Relaxed structures from a DFT study of Ni(tmeda)Cl2 adsorbed on Ni/Si-terminated NiSi(111)

They can include metastable forms and reference structures, such as a clean host or a free molecule. Learned potentials proposed many of the starting structures, and made any amorphous part.

A slab (C6Cl2H16N2Ni57Si64, net moment 1.2 μB), relaxed in rev-vdW-DF2 with the first 68 atoms held:
147
Lattice="12.7812 0 0 -2.3901 12.0786 0 0 0 27.5" pbc="T T F"
Si 12.391 1.375 6
Si 5.402 4.395 6
Si 11.195 7.415 6
Si 4.207 10.434 6
Ni 7.761 0.351 6.214
Ni 0.773 3.371 6.214
Ni 6.566 6.391 6.214
Ni -0.422 9.41 6.214
Si 2.795 2.331 6.349
Si 8.588 5.351 6.349
Si 1.6 8.37 6.349
Si 7.393 11.39 6.349
Si 8.068 2.721 6.425
Si 1.08 5.741 6.425
Si 6.873 8.76 6.425
Si -0.115 11.78 6.425
Ni 10.09 1.681 6.56
Ni 3.102 4.701 6.56
Ni 8.895 7.721 6.56
Ni 1.907 10.74 6.56
Si 5.46 0.657 6.774
Si 11.253 3.677 6.774
Si 4.265 6.697 6.774
Si 10.058 9.716 6.774
Ni 4.741 2.824 7.511
Ni 10.534 5.844 7.511
Ni 3.546 8.863 7.511
Ni 9.339 11.883 7.511
Ni 1.213 1.257 7.78
Ni 7.007 4.277 7.78
Ni 0.018 7.296 7.78
Ni 5.811 10.316 7.78
Si 7.483 0.404 8.517
Si 0.494 3.424 8.517
Si 6.288 6.443 8.517
Si -0.701 9.463 8.517
Ni 8.646 2.4 8.731
Ni 1.658 5.42 8.731
Ni 7.451 8.439 8.731
Ni 0.463 11.459 8.731
Si 10.668 1.36 8.866
Si 3.16 1.75 8.942
Si 3.68 4.379 8.866
Si 8.953 4.77 8.942
Si 9.473 7.399 8.866
Si 1.965 7.789 8.942
Si 2.485 10.419 8.866
Si 7.758 10.809 8.942
Ni 5.182 0.71 9.077
Ni 10.975 3.73 9.077
Ni 3.987 6.749 9.077
Ni 9.78 9.769 9.077
Si 6.345 2.706 9.291
Si -0.643 5.725 9.291
Si 5.15 8.745 9.291
Si -1.838 11.765 9.291
Ni -0.167 1.853 10.028
Ni 5.627 4.873 10.028
Ni -1.362 7.892 10.028
Ni 4.432 10.912 10.028
Ni 9.087 0.286 10.296
Ni 2.099 3.305 10.296
Ni 7.892 6.325 10.296
Ni 0.903 9.345 10.296
Si 8.368 2.453 11.033
Si 1.38 5.472 11.033
Si 7.173 8.492 11.033
Si 0.185 11.512 11.033
Ni 3.729 1.427 11.232
Ni 9.515 4.469 11.239
Ni 2.536 7.462 11.221
Ni 8.317 10.484 11.229
Si 5.738 0.353 11.415
Si 11.535 3.395 11.408
Si 4.029 3.804 11.448
Si 4.552 6.418 11.404
Si 10.343 9.436 11.409
Si 11.012 0.775 11.493
Si 9.834 6.837 11.46
Ni 4.857 8.771 11.549
Si 2.838 9.819 11.501
Ni 6.054 2.733 11.562
Ni -0.931 5.772 11.581
Ni -2.134 11.804 11.573
Si 1.437 1.724 11.792
Si 7.226 4.736 11.787
Si 0.256 7.766 11.795
Si 6.028 10.787 11.806
Ni 7.684 0.899 12.54
Ni 0.7 3.908 12.527
Ni -0.493 9.947 12.539
Ni 6.414 6.947 12.723
Ni 9.948 2.356 12.85
Ni 8.745 8.4 12.838
Ni 2.959 5.344 12.865
Ni 1.748 11.369 12.856
Si 3.391 1.334 13.62
Ni 4.51 3.423 13.64
Si 9.199 4.41 13.605
Si 2.258 7.412 13.627
Si 8.007 10.46 13.63
Ni 11.512 0.48 13.722
Ni 10.322 6.505 13.684
Ni 3.341 9.532 13.745
Si 6.464 2.35 13.923
Si -0.524 5.365 13.948
Si 5.382 8.606 13.867
Si -1.738 11.397 13.941
Ni 1.053 1.601 13.988
Si 11.91 2.854 14.027
Ni 6.863 4.615 14.003
Ni -0.133 7.641 13.981
Si 10.709 8.877 14.016
Ni 5.664 10.812 14.017
Si 3.678 11.927 14.018
Si 4.859 5.716 14.051
Si 2.291 3.52 14.22
Si 8.128 6.604 14.203
Si 9.306 0.602 14.266
Si 1.1 9.553 14.258
H 9.757 4.434 16.231
H 4.864 2.362 16.275
H 8.867 2.886 16.266
Cl 4.673 6.156 16.263
Cl 7.848 7.041 16.341
H 3.77 3.62 16.898
C 9.374 3.639 16.885
Ni 6.7 5.051 16.854
H 6.926 2 17.201
C 4.517 2.87 17.183
H 10.23 3.166 17.405
N 5.657 3.531 17.848
H 4.053 2.129 17.862
N 8.433 4.223 17.863
H 9.63 5.958 18.021
C 6.683 2.507 18.149
C 7.914 3.151 18.749
C 9.169 5.212 18.678
H 6.277 1.743 18.843
H 4.328 4.848 18.809
H 8.695 2.39 18.93
C 5.152 4.177 19.08
H 9.963 4.713 19.265
H 8.478 5.723 19.363
H 5.933 4.774 19.567
H 7.671 3.598 19.724
H 4.778 3.415 19.793

A slab (C6Cl2H16N2Ni57Si64, net moment 1.1 μB), relaxed in rev-vdW-DF2 with the first 68 atoms held:
147
Lattice="12.7812 0 0 -2.3901 12.0786 0 0 0 27.5" pbc="T T F"
Si 12.391 1.375 6
Si 5.402 4.395 6
Si 11.195 7.415 6
Si 4.207 10.434 6
Ni 7.761 0.351 6.214
Ni 0.773 3.371 6.214
Ni 6.566 6.391 6.214
Ni -0.422 9.41 6.214
Si 2.795 2.331 6.349
Si 8.588 5.351 6.349
Si 1.6 8.37 6.349
Si 7.393 11.39 6.349
Si 8.068 2.721 6.425
Si 1.08 5.741 6.425
Si 6.873 8.76 6.425
Si -0.115 11.78 6.425
Ni 10.09 1.681 6.56
Ni 3.102 4.701 6.56
Ni 8.895 7.721 6.56
Ni 1.907 10.74 6.56
Si 5.46 0.657 6.774
Si 11.253 3.677 6.774
Si 4.265 6.697 6.774
Si 10.058 9.716 6.774
Ni 4.741 2.824 7.511
Ni 10.534 5.844 7.511
Ni 3.546 8.863 7.511
Ni 9.339 11.883 7.511
Ni 1.213 1.257 7.78
Ni 7.007 4.277 7.78
Ni 0.018 7.296 7.78
Ni 5.811 10.316 7.78
Si 7.483 0.404 8.517
Si 0.494 3.424 8.517
Si 6.288 6.443 8.517
Si -0.701 9.463 8.517
Ni 8.646 2.4 8.731
Ni 1.658 5.42 8.731
Ni 7.451 8.439 8.731
Ni 0.463 11.459 8.731
Si 10.668 1.36 8.866
Si 3.16 1.75 8.942
Si 3.68 4.379 8.866
Si 8.953 4.77 8.942
Si 9.473 7.399 8.866
Si 1.965 7.789 8.942
Si 2.485 10.419 8.866
Si 7.758 10.809 8.942
Ni 5.182 0.71 9.077
Ni 10.975 3.73 9.077
Ni 3.987 6.749 9.077
Ni 9.78 9.769 9.077
Si 6.345 2.706 9.291
Si -0.643 5.725 9.291
Si 5.15 8.745 9.291
Si -1.838 11.765 9.291
Ni -0.167 1.853 10.028
Ni 5.627 4.873 10.028
Ni -1.362 7.892 10.028
Ni 4.432 10.912 10.028
Ni 9.087 0.286 10.296
Ni 2.099 3.305 10.296
Ni 7.892 6.325 10.296
Ni 0.903 9.345 10.296
Si 8.368 2.453 11.033
Si 1.38 5.472 11.033
Si 7.173 8.492 11.033
Si 0.185 11.512 11.033
Ni 3.738 1.423 11.215
Ni 9.519 4.44 11.205
Ni 2.533 7.467 11.236
Ni 8.328 10.507 11.247
Si 5.755 0.393 11.406
Si 11.534 3.387 11.41
Si 4.541 6.391 11.41
Si 10.343 9.431 11.408
Si 2.84 9.839 11.444
Si 11.031 0.792 11.461
Si 4.055 3.766 11.491
Si 9.82 6.811 11.488
Ni 6.088 2.737 11.604
Ni -0.939 5.761 11.573
Ni 4.861 8.769 11.566
Ni -2.123 11.808 11.579
Si 6.043 10.77 11.744
Si 1.459 1.722 11.791
Si 7.228 4.753 11.793
Si 0.241 7.759 11.791
Ni 0.695 3.9 12.527
Ni 6.483 6.939 12.528
Ni -0.494 9.938 12.53
Ni 7.584 0.926 12.761
Ni 9.935 2.349 12.841
Ni 2.945 5.312 12.838
Ni 8.753 8.386 12.842
Ni 1.747 11.351 12.847
Si 3.461 1.351 13.606
Si 9.201 4.425 13.569
Si 2.186 7.342 13.631
Ni 3.3 9.431 13.65
Si 8.009 10.419 13.646
Ni 11.519 0.449 13.678
Ni 4.569 3.456 13.723
Ni 10.307 6.515 13.723
Si -0.564 5.341 13.945
Si 5.233 8.345 13.949
Ni 5.651 10.605 13.902
Si -1.716 11.393 13.944
Ni 1.063 1.59 13.975
Si 11.905 2.823 14.016
Ni 6.85 4.75 13.99
Si 4.874 5.861 13.992
Ni -0.15 7.623 13.985
Si 10.711 8.882 14.022
Si 3.652 11.714 14.002
Si 9.32 0.519 14.174
Si 6.627 2.528 14.163
Si 2.302 3.498 14.204
Si 8.09 6.637 14.24
Si 1.097 9.536 14.233
Cl 5.756 0.081 16.212
H 8.844 4.749 16.179
Cl 9.031 0.777 16.325
H 3.843 2.385 16.546
H 4.531 4.024 16.504
Ni 6.951 2.044 16.603
H 9.911 3.373 16.6
C 9.222 4.129 16.998
H 6.761 4.985 17.095
C 4.213 3.209 17.168
N 8.085 3.471 17.669
H 9.765 4.78 17.71
H 3.393 3.567 17.822
N 5.356 2.74 17.972
C 7.085 4.503 18.032
H 4.401 0.885 18.303
H 9.463 2.161 18.577
H 7.55 5.281 18.672
C 5.917 3.87 18.758
C 4.879 1.681 18.885
C 8.61 2.783 18.872
H 5.136 4.626 18.954
H 7.853 2.133 19.326
H 5.723 1.251 19.442
H 4.142 2.09 19.601
H 8.951 3.524 19.62
H 6.241 3.488 19.736

A slab (C6Cl2H16N2Ni57Si64, net moment 0.7 μB), relaxed in rev-vdW-DF2 with the first 68 atoms held:
147
Lattice="12.7812 0 0 -2.3901 12.0786 0 0 0 27.5" pbc="T T F"
Si 12.391 1.375 6
Si 5.402 4.395 6
Si 11.195 7.415 6
Si 4.207 10.434 6
Ni 7.761 0.351 6.214
Ni 0.773 3.371 6.214
Ni 6.566 6.391 6.214
Ni -0.422 9.41 6.214
Si 2.795 2.331 6.349
Si 8.588 5.351 6.349
Si 1.6 8.37 6.349
Si 7.393 11.39 6.349
Si 8.068 2.721 6.425
Si 1.08 5.741 6.425
Si 6.873 8.76 6.425
Si -0.115 11.78 6.425
Ni 10.09 1.681 6.56
Ni 3.102 4.701 6.56
Ni 8.895 7.721 6.56
Ni 1.907 10.74 6.56
Si 5.46 0.657 6.774
Si 11.253 3.677 6.774
Si 4.265 6.697 6.774
Si 10.058 9.716 6.774
Ni 4.741 2.824 7.511
Ni 10.534 5.844 7.511
Ni 3.546 8.863 7.511
Ni 9.339 11.883 7.511
Ni 1.213 1.257 7.78
Ni 7.007 4.277 7.78
Ni 0.018 7.296 7.78
Ni 5.811 10.316 7.78
Si 7.483 0.404 8.517
Si 0.494 3.424 8.517
Si 6.288 6.443 8.517
Si -0.701 9.463 8.517
Ni 8.646 2.4 8.731
Ni 1.658 5.42 8.731
Ni 7.451 8.439 8.731
Ni 0.463 11.459 8.731
Si 10.668 1.36 8.866
Si 3.16 1.75 8.942
Si 3.68 4.379 8.866
Si 8.953 4.77 8.942
Si 9.473 7.399 8.866
Si 1.965 7.789 8.942
Si 2.485 10.419 8.866
Si 7.758 10.809 8.942
Ni 5.182 0.71 9.077
Ni 10.975 3.73 9.077
Ni 3.987 6.749 9.077
Ni 9.78 9.769 9.077
Si 6.345 2.706 9.291
Si -0.643 5.725 9.291
Si 5.15 8.745 9.291
Si -1.838 11.765 9.291
Ni -0.167 1.853 10.028
Ni 5.627 4.873 10.028
Ni -1.362 7.892 10.028
Ni 4.432 10.912 10.028
Ni 9.087 0.286 10.296
Ni 2.099 3.305 10.296
Ni 7.892 6.325 10.296
Ni 0.903 9.345 10.296
Si 8.368 2.453 11.033
Si 1.38 5.472 11.033
Si 7.173 8.492 11.033
Si 0.185 11.512 11.033
Ni 3.728 1.425 11.221
Ni 9.518 4.443 11.229
Ni 8.331 10.48 11.223
Ni 2.515 7.486 11.269
Si 5.759 0.382 11.4
Si 11.525 3.367 11.415
Si 4.532 6.405 11.417
Si 10.356 9.433 11.405
Si 2.846 9.85 11.44
Si 11.019 0.765 11.495
Si 4.025 3.795 11.491
Ni -0.955 5.742 11.54
Si 9.819 6.818 11.456
Ni 6.05 2.749 11.573
Ni 4.859 8.784 11.576
Ni -2.124 11.798 11.583
Si 1.441 1.723 11.793
Si 7.235 4.741 11.793
Si 6.045 10.785 11.788
Si 0.221 7.751 11.85
Ni 7.695 0.891 12.534
Ni 0.69 3.907 12.528
Ni 6.488 6.915 12.522
Ni -0.508 9.971 12.628
Ni 8.723 8.358 12.835
Ni 1.777 11.421 12.803
Ni 9.932 2.327 12.859
Ni 2.945 5.357 12.862
Si 3.413 1.365 13.624
Si 9.202 4.381 13.631
Si 8.024 10.432 13.62
Ni 11.494 0.467 13.73
Ni 4.513 3.48 13.72
Ni 10.287 6.492 13.674
Si 2.234 7.431 13.656
Ni 3.344 9.516 13.659
Si 6.443 2.336 13.938
Si -0.565 5.366 13.867
Si 5.282 8.377 13.926
Ni 1.047 1.63 13.989
Si 11.883 2.839 14.018
Ni 6.845 4.618 13.986
Si 4.916 5.862 14.032
Si 10.647 8.877 13.95
Ni 5.664 10.663 13.979
Si -1.742 11.444 13.973
Si 3.726 11.901 14.002
Ni -0.12 7.706 14.11
Si 2.293 3.529 14.224
Si 8.069 6.545 14.25
Si 1.163 9.698 14.204
Si 9.27 0.513 14.26
H 2.892 5.876 16.26
Cl 0.982 10.423 16.3
Cl -0.317 7.568 16.472
H 1.232 5.376 16.69
H 3.825 10.407 16.71
H 4.504 8.779 16.834
C 2.237 5.566 17.086
Ni 1.555 8.433 17.33
C 4.19 9.654 17.418
H 2.638 4.641 17.541
H 4.232 6.867 17.78
H 5.061 10.06 17.967
N 2.171 6.65 18.094
N 3.105 9.291 18.36
H 2.408 11.284 18.413
C 3.533 6.896 18.629
H 0.251 6.07 18.734
C 2.708 10.498 19.115
C 1.241 6.24 19.171
H 3.829 6.092 19.329
C 3.574 8.248 19.307
H 1.6 5.308 19.649
H 4.595 8.479 19.665
H 3.554 10.867 19.725
H 1.86 10.261 19.771
H 1.157 7.029 19.928
H 2.905 8.262 20.18

A slab (C6Cl2H16N2Ni57Si64, net moment 1.1 μB), relaxed in rev-vdW-DF2 with the first 68 atoms held:
147
Lattice="12.7812 0 0 -2.3901 12.0786 0 0 0 27.5" pbc="T T F"
Si 12.391 1.375 6
Si 5.402 4.395 6
Si 11.195 7.415 6
Si 4.207 10.434 6
Ni 7.761 0.351 6.214
Ni 0.773 3.371 6.214
Ni 6.566 6.391 6.214
Ni -0.422 9.41 6.214
Si 2.795 2.331 6.349
Si 8.588 5.351 6.349
Si 1.6 8.37 6.349
Si 7.393 11.39 6.349
Si 8.068 2.721 6.425
Si 1.08 5.741 6.425
Si 6.873 8.76 6.425
Si -0.115 11.78 6.425
Ni 10.09 1.681 6.56
Ni 3.102 4.701 6.56
Ni 8.895 7.721 6.56
Ni 1.907 10.74 6.56
Si 5.46 0.657 6.774
Si 11.253 3.677 6.774
Si 4.265 6.697 6.774
Si 10.058 9.716 6.774
Ni 4.741 2.824 7.511
Ni 10.534 5.844 7.511
Ni 3.546 8.863 7.511
Ni 9.339 11.883 7.511
Ni 1.213 1.257 7.78
Ni 7.007 4.277 7.78
Ni 0.018 7.296 7.78
Ni 5.811 10.316 7.78
Si 7.483 0.404 8.517
Si 0.494 3.424 8.517
Si 6.288 6.443 8.517
Si -0.701 9.463 8.517
Ni 8.646 2.4 8.731
Ni 1.658 5.42 8.731
Ni 7.451 8.439 8.731
Ni 0.463 11.459 8.731
Si 10.668 1.36 8.866
Si 3.16 1.75 8.942
Si 3.68 4.379 8.866
Si 8.953 4.77 8.942
Si 9.473 7.399 8.866
Si 1.965 7.789 8.942
Si 2.485 10.419 8.866
Si 7.758 10.809 8.942
Ni 5.182 0.71 9.077
Ni 10.975 3.73 9.077
Ni 3.987 6.749 9.077
Ni 9.78 9.769 9.077
Si 6.345 2.706 9.291
Si -0.643 5.725 9.291
Si 5.15 8.745 9.291
Si -1.838 11.765 9.291
Ni -0.167 1.853 10.028
Ni 5.627 4.873 10.028
Ni -1.362 7.892 10.028
Ni 4.432 10.912 10.028
Ni 9.087 0.286 10.296
Ni 2.099 3.305 10.296
Ni 7.892 6.325 10.296
Ni 0.903 9.345 10.296
Si 8.368 2.453 11.033
Si 1.38 5.472 11.033
Si 7.173 8.492 11.033
Si 0.185 11.512 11.033
Ni 3.719 1.426 11.23
Ni 9.521 4.446 11.234
Ni 2.53 7.49 11.242
Ni 8.328 10.482 11.219
Si 5.745 0.375 11.409
Si 11.531 3.372 11.418
Si 4.549 6.415 11.408
Si 9.821 6.822 11.446
Si 10.344 9.439 11.4
Si 11.02 0.761 11.501
Si 4.028 3.796 11.484
Si 2.846 9.854 11.462
Ni -2.133 11.791 11.546
Ni 6.051 2.744 11.573
Ni -0.935 5.753 11.564
Ni 4.863 8.791 11.583
Si 1.429 1.728 11.803
Si 7.23 4.744 11.793
Si 0.244 7.753 11.784
Si 6.05 10.784 11.794
Ni 7.692 0.885 12.537
Ni 0.69 3.924 12.548
Ni 6.493 6.926 12.529
Ni -0.57 9.964 12.716
Ni 2.963 5.374 12.842
Ni 1.758 11.413 12.837
Ni 9.931 2.309 12.86
Ni 8.748 8.359 12.861
Si 3.411 1.385 13.632
Si 9.184 4.352 13.627
Ni 10.291 6.441 13.645
Si 2.219 7.431 13.616
Si 8.047 10.425 13.626
Ni 11.527 0.465 13.743
Ni 4.532 3.491 13.712
Ni 3.332 9.524 13.69
Si 6.454 2.333 13.94
Si -0.557 5.36 13.932
Si -1.596 11.626 13.858
Ni 1.063 1.751 14.015
Si 11.859 2.859 14.025
Ni 6.846 4.617 13.99
Si 4.924 5.87 14.028
Ni -0.123 7.624 13.996
Si 5.269 8.383 13.952
Si 10.659 8.727 14.021
Ni 5.66 10.658 13.981
Si 3.722 11.894 14.015
Si 2.334 3.598 14.221
Si 8.078 6.54 14.232
Si 1.135 9.621 14.211
Si 9.285 0.489 14.257
H 2.387 6.254 15.932
Cl 10.477 9.18 16.215
Cl 0.836 10.072 16.336
H 1.029 5.258 16.472
H 10.702 5.299 16.607
C 1.864 5.879 16.82
Ni -0.312 8.013 16.779
H 9.542 6.611 16.918
H 2.967 8.264 16.954
H 2.566 5.261 17.413
C 10.264 5.933 17.389
N 1.383 7.027 17.621
C 2.548 7.895 17.899
H -0.328 4.95 18.005
N 11.327 6.72 18.046
H 9.736 5.298 18.128
H 3.327 7.322 18.437
H 2.239 8.754 18.507
H 9.969 8.239 18.612
C -0.475 5.808 18.677
C 0.838 6.528 18.906
C 10.709 7.581 19.08
H 1.567 5.851 19.392
H -0.87 5.409 19.631
H 0.696 7.394 19.572
H -1.313 8.206 19.568
H 10.207 6.957 19.844
